Relaxed structures from a DFT study of these cases:
- a Si dangling bond (backed by three C) with added SH near the interface of SiO2 on the polar faces of 4H-SiC
- a Si dangling bond (backed by three C) near the interface of SiO2 on the polar faces of 4H-SiC

They can include metastable forms and reference structures, such as a clean host or a free molecule. Learned potentials proposed many of the starting structures, and made any amorphous part.

A periodic cell (C91H8O63SSi120), relaxed in r2SCAN:
283
Lattice="11.0972 0 0 -0.4268 11.089 0 -0.8096 0.6209 25.9901" pbc="T T T"
C 4.057 4.634 0.506
C 4.927 1.633 0.638
C 3.165 7.621 0.625
C 7.955 1.039 0.729
C 1.88 2.379 0.75
C 0.965 5.298 0.72
C 6.152 6.861 0.696
C 8.272 9.024 0.698
C 2.311 10.557 0.748
C 10.845 0.108 0.754
C 10.008 3.048 0.777
C 7.026 3.887 0.772
C 9.176 6.064 0.806
C 0.176 8.286 0.795
C 5.296 9.812 0.774
Si 3.619 2.895 1.226
Si 2.746 5.85 1.165
Si 6.589 2.172 1.341
Si 5.732 5.128 1.29
Si 7.847 7.318 1.346
Si 4.87 8.082 1.327
Si 1.888 8.815 1.335
Si 7.026 10.318 1.26
Si 1.453 0.658 1.369
Si 0.599 3.575 1.375
Si 8.731 4.314 1.381
Si -0.233 6.582 1.427
Si 9.977 9.496 1.37
Si 4.027 11.04 1.352
Si 9.627 1.361 1.486
C 2.739 5.839 3.12
C 6.583 2.147 3.228
C 3.609 2.893 3.156
C 5.718 5.107 3.19
C 7.865 7.314 3.228
C 4.867 8.068 3.211
C 1.894 8.801 3.224
C 7.023 10.307 3.183
C 4.024 11.032 3.232
C 1.458 0.664 3.251
C 9.592 1.383 3.322
C 0.609 3.604 3.255
C 8.725 4.352 3.255
C -0.232 6.567 3.281
C 9.99 9.517 3.252
Si 3.173 1.174 3.849
Si 5.298 3.382 3.835
Si 2.329 4.121 3.815
Si 7.427 5.589 3.848
Si 4.436 6.336 3.817
Si 1.485 7.068 3.845
Si 6.58 8.567 3.829
Si 6.159 0.424 3.852
Si 0.2 1.891 3.913
Si 8.287 2.627 3.881
Si 10.434 4.839 3.884
Si 9.571 7.8 3.881
Si 3.594 9.303 3.857
Si 0.608 10.022 3.873
Si 8.714 10.746 3.89
C 6.153 0.411 5.746
C 5.297 3.374 5.737
C 2.328 4.12 5.729
C 7.426 5.589 5.74
C 4.437 6.337 5.723
C 1.478 7.069 5.743
C 6.573 8.56 5.729
C 3.169 1.167 5.754
C 0.187 1.892 5.789
C 8.282 2.625 5.762
C 10.429 4.844 5.764
C 9.57 7.802 5.764
C 3.591 9.299 5.752
C 0.607 10.025 5.769
C 8.709 10.75 5.772
Si 1.467 0.663 6.401
Si 9.564 1.391 6.38
Si 6.57 2.131 6.37
Si 3.597 2.887 6.383
Si 0.625 3.623 6.378
Si 8.713 4.354 6.366
Si 5.712 5.104 6.354
Si 2.746 5.839 6.379
Si -0.232 6.573 6.368
Si 7.848 7.322 6.355
Si 4.866 8.062 6.364
Si 1.892 8.793 6.386
Si 9.995 9.527 6.393
Si 6.998 10.272 6.388
Si 4.02 11.02 6.386
C 8.713 4.351 8.243
C 5.705 5.104 8.238
C -0.232 6.578 8.246
C 7.84 7.328 8.23
C 1.463 0.665 8.293
C 9.56 1.389 8.253
C 6.563 2.12 8.254
C 3.594 2.88 8.285
C 0.627 3.624 8.259
C 2.738 5.837 8.279
C 4.862 8.059 8.26
C 1.887 8.792 8.279
C 9.992 9.533 8.277
C 6.994 10.275 8.28
C 4.014 11.014 8.285
Si 6.973 3.852 8.832
Si 9.139 6.109 8.819
Si 7.857 0.913 8.909
Si 4.864 1.644 8.937
Si 1.89 2.397 8.929
Si 10.023 3.104 8.852
Si 4.01 4.604 8.92
Si 1.033 5.342 8.915
Si 6.138 6.825 8.877
Si 3.165 7.56 8.92
Si 0.178 8.299 8.9
Si 8.276 9.042 8.895
Si 5.288 9.777 8.919
Si 2.312 10.515 8.923
Si -0.682 11.264 8.906
C 10.034 3.095 10.716
C 6.963 3.84 10.682
C 9.128 6.116 10.666
C 7.863 0.916 10.817
C 1.886 2.405 10.839
C 4.006 4.605 10.832
C 1.024 5.342 10.831
C 6.13 6.821 10.769
C 3.161 7.56 10.832
C 0.167 8.295 10.791
C 8.27 9.041 10.79
C 5.285 9.773 10.825
C 2.304 10.511 10.82
C -0.688 11.274 10.798
C 4.86 1.638 10.865
Si 8.709 4.351 11.103
Si 1.45 0.67 11.421
Si 6.589 2.152 11.442
Si 5.745 5.083 11.381
Si -0.295 6.562 11.388
Si 7.837 7.294 11.368
Si 1.865 8.784 11.443
Si 9.987 9.547 11.39
Si 6.995 10.276 11.434
Si 9.569 1.426 11.454
Si 3.583 2.889 11.502
Si 0.585 3.621 11.479
Si 2.732 5.841 11.481
Si 4.872 8.047 11.464
Si 4.003 10.986 11.489
C 8.721 4.338 12.828
C 1.454 0.671 13.279
C 5.789 5.063 13.253
C -0.349 6.548 13.282
C 7.829 7.269 13.258
C 1.835 8.768 13.338
C 9.98 9.569 13.263
C 6.992 10.278 13.32
C 9.569 1.459 13.436
C 6.61 2.158 13.364
C 2.743 5.856 13.411
C 4.881 8.033 13.406
C 4.002 10.959 13.418
C 3.577 2.899 13.455
C 0.555 3.633 13.452
Si 7.602 5.432 13.791
Si 9.504 7.833 13.781
Si 8.333 2.88 13.884
Si 5.347 3.388 13.944
Si 10.167 4.802 13.873
Si 4.541 6.272 13.947
Si 1.34 7.045 13.946
Si 0.586 10.041 13.903
Si 8.694 10.792 13.923
Si 6.151 0.424 13.979
Si 3.15 1.131 13.968
Si 0.211 1.873 14.02
Si 6.604 8.534 13.956
Si 2.265 4.167 14.081
Si 3.529 9.186 14.055
C 8.683 4.416 15.151
O 9.317 7.968 15.411
O 0.632 10.216 15.548
O 6.079 0.453 15.603
O 2.96 1.004 15.6
O 5.598 3.558 15.564
O 4.852 6.076 15.558
O 6.87 8.627 15.603
O 8.673 10.562 15.562
O 0.436 1.657 15.682
O 2.2 4.375 15.712
O 3.334 8.87 15.662
H -0.451 7.39 15.893
S 0.827 6.957 16.033
Si 8.358 9.075 16.136
Si 1.538 0.532 16.241
H 8.657 4.457 16.237
Si 5.266 4.821 16.521
H 10.44 1.744 17.121
Si 6.302 0.803 17.156
Si 2.578 5.051 17.159
Si 3.201 8.219 17.167
O 7.502 1.878 17.285
O 2.991 6.616 17.346
O 4.017 4.342 17.431
O 6.356 5.245 17.634
O 4.681 8.415 17.749
O 8.79 8.97 17.664
O 4.96 1.453 17.805
O 1.287 11.457 17.832
O 6.292 10.505 17.907
O 10.046 1.514 17.976
O 2.149 9.026 18.112
Si 8.652 2.186 18.385
O 1.614 4.556 18.36
O 8.814 3.803 18.511
O 9.039 6.505 18.671
Si 5.725 9.179 18.663
Si 8.467 8.004 18.923
Si 1.561 10.285 18.95
O 6.861 8.095 19.051
Si 4.631 2.236 19.196
Si 5.954 5.046 19.236
O 3.062 2.588 19.364
O 5.58 3.494 19.471
Si 8.778 5.108 19.47
Si 1.949 3.696 19.703
H 4.895 5.952 19.67
O 0.15 10.025 19.683
O 8.169 1.497 19.772
O 5.022 9.636 20.025
O 7.301 5.28 20.109
O 0.577 3.002 20.221
O 9.131 8.604 20.249
O 2.607 10.646 20.155
O 5.034 1.198 20.36
O 9.862 4.895 20.643
Si 4.137 10.789 20.701
Si -0.954 9.72 20.82
O 2.472 4.665 20.923
Si 8.688 1.19 21.268
Si -0.48 3.617 21.301
O 9.28 11.011 21.28
O 9.545 2.497 21.722
O 1.055 6.716 21.761
O -0.222 9.052 22.103
O 7.382 0.94 22.218
Si 1.664 5.272 22.196
O 4.543 10.673 22.265
O 0.429 4.234 22.516
Si 0.19 7.649 22.765
Si 5.651 11.546 23.082
O 9.958 6.805 23.198
O 2.53 5.553 23.534
O 5.243 1.602 23.831
O 8.828 4.462 24.093
O 1.127 7.915 24.065
O 4.08 3.706 24.215
O 9.758 2.031 24.31
O 5.087 5.987 24.317
O 3.929 8.173 24.268
O 6.667 8.259 24.272
O 2.382 10.108 24.329
O 8.718 10.366 24.329
O 6.179 10.681 24.329
O 0 11.247 24.323
O 2.632 1.572 24.353
Si 9.583 5.881 24.464
Si 3.678 5.185 24.615
Si 4.077 2.209 24.742
Si 5.318 7.514 24.818
Si 2.435 8.555 24.767
Si 7.32 9.673 24.837
Si 1.5 11.316 24.895
Si 9.631 11.625 24.88
Si 8.794 3.123 25.039
O 7.442 2.144 25.322
O -0.103 5.663 25.281
O 8.538 6.766 25.346
H 0.988 3.011 25.644
H 6.247 4.496 25.667
H -0.654 8.86 25.69
H 4.453 10.442 25.671

A periodic cell (C91H8O63SSi120), relaxed in r2SCAN:
283
Lattice="11.0972 0 0 -0.4268 11.089 0 -0.8096 0.6209 25.9901" pbc="T T T"
C 4.062 4.628 0.501
C 4.932 1.627 0.641
C 3.174 7.613 0.626
C 7.964 1.031 0.728
C 1.888 2.37 0.75
C 0.973 5.29 0.72
C 6.161 6.853 0.695
C 8.28 9.016 0.695
C 2.32 10.548 0.749
C 10.853 0.1 0.753
C 10.017 3.04 0.777
C 7.034 3.878 0.769
C 9.184 6.055 0.806
C 0.185 8.277 0.795
C 5.305 9.805 0.773
Si 3.626 2.889 1.226
Si 2.754 5.842 1.165
Si 6.597 2.163 1.339
Si 5.739 5.119 1.287
Si 7.856 7.31 1.344
Si 4.879 8.074 1.326
Si 1.897 8.806 1.335
Si 7.035 10.31 1.26
Si 1.461 0.649 1.369
Si 0.607 3.567 1.375
Si 8.739 4.305 1.38
Si -0.225 6.573 1.427
Si 9.985 9.488 1.368
Si 4.035 11.032 1.351
Si 9.635 1.353 1.485
C 2.747 5.828 3.121
C 6.592 2.136 3.227
C 3.617 2.884 3.156
C 5.726 5.097 3.188
C 7.873 7.304 3.227
C 4.876 8.057 3.21
C 1.902 8.791 3.225
C 7.031 10.297 3.183
C 4.032 11.021 3.232
C 1.467 0.653 3.251
C 9.601 1.373 3.321
C 0.617 3.594 3.255
C 8.733 4.341 3.254
C -0.224 6.557 3.281
C 9.998 9.507 3.251
Si 3.182 1.163 3.849
Si 5.306 3.371 3.834
Si 2.338 4.11 3.815
Si 7.435 5.579 3.846
Si 4.445 6.326 3.816
Si 1.494 7.057 3.844
Si 6.588 8.556 3.829
Si 6.168 0.413 3.852
Si 0.208 1.879 3.913
Si 8.296 2.616 3.88
Si 10.442 4.828 3.883
Si 9.579 7.789 3.88
Si 3.603 9.292 3.857
Si 0.616 10.011 3.873
Si 8.723 10.735 3.889
C 6.162 0.398 5.747
C 5.306 3.362 5.737
C 2.337 4.107 5.729
C 7.435 5.577 5.738
C 4.447 6.325 5.722
C 1.487 7.056 5.742
C 6.582 8.548 5.729
C 3.178 1.154 5.754
C 0.196 1.878 5.789
C 8.291 2.613 5.761
C 10.437 4.831 5.763
C 9.578 7.789 5.764
C 3.6 9.286 5.753
C 0.615 10.011 5.769
C 8.717 10.737 5.772
Si 1.477 0.649 6.401
Si 9.572 1.377 6.38
Si 6.579 2.119 6.37
Si 3.606 2.874 6.382
Si 0.634 3.61 6.376
Si 8.721 4.341 6.365
Si 5.722 5.092 6.354
Si 2.756 5.826 6.377
Si -0.224 6.56 6.366
Si 7.856 7.31 6.355
Si 4.876 8.049 6.366
Si 1.901 8.78 6.385
Si 10.003 9.514 6.393
Si 7.007 10.259 6.389
Si 4.028 11.006 6.387
C 8.72 4.337 8.242
C 5.715 5.091 8.239
C -0.224 6.563 8.245
C 7.849 7.315 8.231
C 1.472 0.648 8.295
C 9.568 1.373 8.253
C 6.572 2.106 8.253
C 3.604 2.865 8.284
C 0.635 3.608 8.255
C 2.748 5.823 8.278
C 4.872 8.044 8.264
C 1.897 8.777 8.279
C 10 9.518 8.278
C 7.003 10.261 8.282
C 4.021 10.998 8.287
Si 10.03 3.089 8.849
Si 6.981 3.837 8.832
Si 9.146 6.094 8.818
Si 7.865 0.898 8.912
Si 4.874 1.628 8.935
Si 1.899 2.38 8.926
Si 4.021 4.589 8.916
Si 1.042 5.326 8.908
Si 6.15 6.811 8.884
Si 3.175 7.546 8.921
Si 0.187 8.284 8.898
Si 8.284 9.027 8.899
Si 5.298 9.763 8.921
Si 2.32 10.496 8.928
Si -0.674 11.249 8.906
C 10.04 3.078 10.711
C 6.969 3.824 10.682
C 9.136 6.099 10.664
C 7.868 0.901 10.822
C 1.894 2.384 10.835
C 4.019 4.586 10.827
C 1.034 5.323 10.82
C 6.144 6.807 10.78
C 3.173 7.543 10.837
C 0.176 8.279 10.789
C 8.28 9.026 10.796
C 5.296 9.758 10.827
C 2.311 10.487 10.832
C -0.68 11.258 10.797
C 4.87 1.619 10.86
Si 8.716 4.334 11.101
Si 1.456 0.651 11.421
Si 6.594 2.139 11.449
Si 5.755 5.067 11.386
Si -0.286 6.545 11.373
Si 7.856 7.279 11.384
Si 9.997 9.53 11.393
Si 7.005 10.261 11.443
Si 9.576 1.411 11.452
Si 3.594 2.867 11.492
Si 0.592 3.603 11.469
Si 2.743 5.819 11.465
Si 4.886 8.036 11.47
Si 1.869 8.756 11.453
Si 4.014 10.97 11.49
C 8.723 4.319 12.824
C 1.462 0.647 13.28
C 5.796 5.05 13.26
C -0.332 6.522 13.258
C 7.863 7.252 13.28
C 9.994 9.552 13.261
C 7.003 10.263 13.332
C 9.574 1.443 13.429
C 6.61 2.15 13.379
C 3.588 2.87 13.432
C 0.562 3.613 13.436
C 2.759 5.822 13.391
C 4.899 8.027 13.414
C 1.836 8.728 13.376
C 4.011 10.944 13.417
Si 7.612 5.414 13.799
Si 9.549 7.812 13.818
Si 8.338 2.862 13.884
Si 10.168 4.782 13.867
Si 4.549 6.268 13.938
Si 1.358 6.974 13.922
Si 0.587 10.024 13.916
Si 8.709 10.776 13.925
Si 6.16 0.411 13.989
Si 3.157 1.113 13.964
Si 0.214 1.857 14.009
Si 5.34 3.381 13.96
Si 6.638 8.514 13.975
Si 2.285 4.122 14.052
Si 3.545 9.182 14.056
C 8.688 4.39 15.147
O 9.47 7.981 15.442
O 6.081 0.454 15.614
O 2.961 0.994 15.596
O 5.509 3.582 15.587
O 4.832 6.124 15.55
O 6.955 8.59 15.613
O 0.643 10.199 15.565
O 8.71 10.552 15.561
O 0.429 1.646 15.669
O 2.251 4.303 15.674
O 3.319 8.923 15.665
S 0.619 6.391 16.001
Si 8.453 9.046 16.132
Si 1.535 0.537 16.239
H 8.669 4.436 16.232
Si 5.188 4.866 16.533
H 0.434 7.597 16.57
H 10.423 1.746 17.109
Si 2.442 5.201 17.081
Si 6.304 0.842 17.16
Si 3.243 8.319 17.183
O 7.489 1.933 17.281
O 2.911 6.764 17.322
O 3.913 4.518 17.447
O 6.32 5.268 17.618
O 8.83 8.983 17.68
O 4.95 1.477 17.803
O 4.717 8.503 17.752
O 1.26 11.507 17.837
O 6.331 10.569 17.932
O 10.029 1.526 17.966
O 2.137 9.106 18.084
O 1.548 4.639 18.329
Si 8.645 2.215 18.383
O 8.82 3.828 18.517
O 9.033 6.522 18.68
Si 5.763 9.249 18.684
Si 8.482 8.027 18.935
Si 1.55 10.344 18.957
O 6.88 8.15 19.074
Si 4.59 2.279 19.177
Si 5.921 5.092 19.22
O 3.018 2.631 19.299
O 5.523 3.546 19.448
Si 8.758 5.128 19.479
Si 1.92 3.757 19.644
H 4.889 6.021 19.668
O 0.148 10.056 19.695
O 8.166 1.525 19.773
O 5.035 9.705 20.032
O 7.273 5.299 20.094
O 0.555 3.056 20.183
O 2.602 10.682 20.158
O 9.154 8.608 20.266
O 4.989 1.265 20.366
O 9.826 4.921 20.667
Si 4.13 10.845 20.705
Si -0.949 9.738 20.836
O 2.465 4.7 20.882
Si 8.691 1.211 21.267
Si -0.484 3.644 21.29
O 9.272 11.024 21.284
O 9.558 2.51 21.72
O 1.057 6.739 21.753
O -0.214 9.072 22.119
O 7.385 0.963 22.218
Si 1.673 5.29 22.171
O 4.534 10.72 22.267
O 0.44 4.252 22.499
Si 0.195 7.66 22.768
Si 5.66 11.564 23.088
O 9.966 6.81 23.201
O 2.546 5.563 23.507
O 5.266 1.616 23.857
O 8.842 4.456 24.093
O 1.133 7.91 24.07
O 4.063 3.701 24.211
O 9.774 2.025 24.308
O 5.096 5.977 24.316
O 3.937 8.164 24.268
O 6.675 8.25 24.271
O 2.394 10.099 24.33
O 8.725 10.361 24.327
O 6.187 10.672 24.316
O 0.009 11.236 24.325
O 2.644 1.559 24.352
Si 9.594 5.878 24.463
Si 3.679 5.185 24.604
Si 4.08 2.208 24.748
Si 5.327 7.505 24.817
Si 2.444 8.546 24.768
Si 7.326 9.667 24.832
Si 1.509 11.305 24.895
Si 9.641 11.618 24.878
Si 8.809 3.117 25.038
O 7.461 2.131 25.322
O -0.093 5.657 25.28
O 8.547 6.758 25.347
H 0.996 3.002 25.644
H 6.255 4.486 25.665
H -0.645 8.851 25.69
H 4.462 10.434 25.67

A periodic cell (C91H8O63SSi120), relaxed in r2SCAN:
283
Lattice="11.0972 0 0 -0.4268 11.089 0 -0.8096 0.6209 25.9901" pbc="T T T"
C 4.058 4.636 0.503
C 4.929 1.635 0.638
C 3.166 7.626 0.622
C 7.956 1.043 0.728
C 1.881 2.383 0.75
C 0.967 5.302 0.72
C 6.154 6.865 0.695
C 8.273 9.027 0.698
C 2.313 10.561 0.749
C 10.846 0.112 0.756
C 10.009 3.052 0.777
C 7.028 3.891 0.771
C 9.178 6.067 0.806
C 0.178 8.289 0.795
C 5.298 9.816 0.775
Si 3.621 2.898 1.225
Si 2.748 5.854 1.163
Si 6.591 2.175 1.34
Si 5.734 5.131 1.289
Si 7.849 7.322 1.346
Si 4.872 8.086 1.326
Si 1.89 8.819 1.334
Si 7.028 10.322 1.26
Si 1.454 0.662 1.37
Si 0.6 3.579 1.374
Si 8.732 4.318 1.381
Si -0.231 6.586 1.427
Si 9.979 9.5 1.37
Si 4.028 11.044 1.352
Si 9.628 1.365 1.486
C 2.742 5.843 3.119
C 6.586 2.151 3.228
C 3.612 2.898 3.155
C 5.721 5.111 3.189
C 7.868 7.319 3.228
C 4.87 8.072 3.21
C 1.897 8.806 3.224
C 7.026 10.312 3.183
C 4.027 11.036 3.233
C 1.461 0.668 3.252
C 9.594 1.388 3.322
C 0.611 3.609 3.254
C 8.728 4.356 3.255
C -0.23 6.572 3.281
C 9.993 9.521 3.252
Si 3.176 1.178 3.849
Si 5.301 3.386 3.835
Si 2.333 4.125 3.814
Si 7.43 5.594 3.848
Si 4.44 6.341 3.816
Si 1.488 7.072 3.844
Si 6.583 8.571 3.829
Si 6.162 0.428 3.853
Si 0.202 1.895 3.913
Si 8.29 2.632 3.882
Si 10.437 4.843 3.884
Si 9.574 7.804 3.881
Si 3.598 9.307 3.857
Si 0.611 10.027 3.873
Si 8.718 10.751 3.89
C 6.158 0.416 5.747
C 5.302 3.379 5.736
C 2.333 4.125 5.728
C 7.431 5.594 5.74
C 4.442 6.343 5.721
C 1.482 7.074 5.742
C 6.578 8.565 5.729
C 3.173 1.172 5.754
C 0.191 1.897 5.788
C 8.287 2.63 5.763
C 10.433 4.849 5.764
C 9.574 7.807 5.764
C 3.595 9.304 5.753
C 0.611 10.03 5.769
C 8.713 10.754 5.772
Si 1.471 0.668 6.4
Si 9.569 1.395 6.382
Si 6.574 2.136 6.371
Si 3.602 2.892 6.382
Si 0.629 3.628 6.377
Si 8.717 4.359 6.367
Si 5.717 5.109 6.354
Si 2.751 5.844 6.376
Si -0.227 6.578 6.367
Si 7.853 7.327 6.356
Si 4.872 8.067 6.364
Si 1.896 8.799 6.385
Si 9.999 9.532 6.394
Si 7.003 10.277 6.389
Si 4.025 11.025 6.385
C 8.718 4.357 8.244
C 5.711 5.111 8.238
C -0.227 6.583 8.245
C 7.847 7.334 8.232
C 1.466 0.671 8.293
C 9.566 1.392 8.255
C 6.568 2.126 8.255
C 3.6 2.886 8.283
C 0.632 3.629 8.257
C 2.744 5.843 8.276
C 4.87 8.065 8.26
C 1.892 8.799 8.278
C 9.998 9.537 8.28
C 7 10.28 8.282
C 4.02 11.021 8.284
Si 6.978 3.858 8.832
Si 9.145 6.114 8.822
Si 7.863 0.917 8.911
Si 4.869 1.651 8.938
Si 1.897 2.403 8.926
Si 10.027 3.107 8.851
Si 4.017 4.611 8.917
Si 1.038 5.347 8.91
Si 6.146 6.831 8.88
Si 3.172 7.566 8.915
Si 0.183 8.303 8.903
Si 8.283 9.047 8.901
Si 5.294 9.784 8.92
Si 2.318 10.524 8.919
Si -0.677 11.266 8.911
C 10.039 3.096 10.715
C 6.967 3.846 10.683
C 9.137 6.12 10.67
C 7.868 0.921 10.82
C 1.893 2.412 10.834
C 4.016 4.613 10.828
C 1.032 5.345 10.823
C 6.141 6.828 10.772
C 3.17 7.568 10.823
C 0.176 8.297 10.796
C 8.279 9.046 10.796
C 5.292 9.781 10.826
C 2.312 10.525 10.811
C -0.681 11.273 10.806
C 4.864 1.649 10.869
Si 8.714 4.353 11.101
Si 1.458 0.679 11.418
Si 6.594 2.158 11.444
Si 5.753 5.093 11.384
Si -0.285 6.56 11.392
Si 7.851 7.3 11.38
Si 1.879 8.8 11.428
Si 9.995 9.542 11.409
Si 7.003 10.28 11.439
Si 9.574 1.426 11.458
Si 3.587 2.904 11.505
Si 0.591 3.625 11.466
Si 2.74 5.849 11.466
Si 4.879 8.054 11.463
Si 4.008 10.995 11.489
C 8.718 4.335 12.825
C 1.465 0.687 13.275
C 5.796 5.075 13.26
C -0.327 6.532 13.291
C 7.851 7.272 13.266
C 1.86 8.8 13.312
C 9.996 9.557 13.288
C 7 10.28 13.323
C 9.574 1.454 13.444
C 6.613 2.164 13.367
C 0.555 3.633 13.431
C 2.749 5.87 13.39
C 4.889 8.039 13.403
C 4.007 10.974 13.418
C 3.576 2.926 13.47
Si 10.171 4.79 13.85
Si 7.612 5.441 13.793
Si 8.338 2.878 13.886
Si 5.354 3.4 13.946
Si 4.537 6.282 13.941
Si 1.367 7.086 13.897
Si 9.533 7.815 13.851
Si 0.598 10.059 13.9
Si 8.704 10.779 13.939
Si 6.158 0.426 13.978
Si 3.158 1.152 13.971
Si 0.217 1.881 14.014
Si 6.614 8.533 13.959
Si 2.241 4.2 14.074
Si 3.546 9.2 14.055
C 8.698 4.414 15.149
O 9.273 7.899 15.459
O 0.669 10.276 15.538
O 6.071 0.447 15.6
O 2.973 1.062 15.607
O 5.619 3.576 15.565
O 4.787 6.077 15.564
O 6.841 8.633 15.606
O 8.678 10.529 15.572
O 0.443 1.698 15.681
O 2.037 4.503 15.698
O 3.352 8.884 15.668
S 0.804 7.514 15.9
Si 8.348 9.035 16.141
Si 1.553 0.584 16.246
H 8.673 4.455 16.235
H 0.203 6.342 16.173
Si 5.235 4.825 16.516
H 10.421 1.762 17.106
Si 6.267 0.772 17.16
Si 2.534 5.03 17.168
Si 3.154 8.187 17.16
O 7.479 1.832 17.302
O 3.962 4.304 17.372
O 2.837 6.597 17.396
O 6.292 5.261 17.652
O 4.649 8.291 17.75
O 8.728 8.974 17.689
O 4.927 1.45 17.788
O 1.283 11.489 17.838
O 6.196 10.46 17.909
O 10.038 1.536 17.966
O 2.173 9.067 18.124
Si 8.631 2.175 18.385
O 1.569 4.497 18.352
O 8.763 3.797 18.509
O 8.997 6.497 18.686
Si 5.656 9.119 18.659
Si 8.424 8 18.94
Si 1.544 10.309 18.953
O 6.819 8.079 19.09
Si 4.609 2.213 19.189
Si 5.916 5.039 19.255
O 3.042 2.563 19.373
O 5.541 3.484 19.459
Si 8.74 5.096 19.477
Si 1.919 3.661 19.71
H 4.849 5.93 19.703
O 0.121 10.021 19.656
O 8.168 1.482 19.776
O 4.916 9.578 20.004
O 7.265 5.262 20.124
O 0.551 2.973 20.239
O 2.556 10.679 20.185
O 5.037 1.165 20.336
O 9.109 8.596 20.26
O 9.836 4.876 20.638
Si 4.103 10.771 20.697
Si -0.965 9.713 20.811
O 2.446 4.647 20.914
Si 8.68 1.177 21.274
Si -0.505 3.606 21.311
O 9.278 11.005 21.285
O 9.52 2.49 21.738
O 1.052 6.708 21.757
O -0.214 9.049 22.085
O 7.37 0.924 22.215
Si 1.651 5.261 22.193
O 4.538 10.658 22.254
O 0.408 4.233 22.517
Si 0.194 7.65 22.758
Si 5.639 11.533 23.078
O 9.961 6.81 23.198
O 2.526 5.535 23.526
O 5.231 1.589 23.825
O 8.829 4.467 24.093
O 1.135 7.918 24.055
O 4.096 3.707 24.217
O 9.762 2.036 24.315
O 5.083 5.992 24.312
O 3.932 8.181 24.266
O 6.671 8.257 24.272
O 2.384 10.116 24.329
O 8.714 10.374 24.328
O 6.171 10.675 24.327
O -0.001 11.247 24.325
O 2.627 1.581 24.356
Si 9.586 5.886 24.464
Si 3.679 5.184 24.611
Si 4.076 2.209 24.742
Si 5.319 7.517 24.817
Si 2.438 8.562 24.764
Si 7.319 9.674 24.836
Si 1.499 11.321 24.896
Si 9.632 11.629 24.881
Si 8.794 3.128 25.039
O 7.441 2.149 25.32
O -0.1 5.668 25.28
O 8.542 6.77 25.347
H 0.989 3.015 25.644
H 6.249 4.5 25.666
H -0.652 8.864 25.69
H 4.454 10.447 25.672
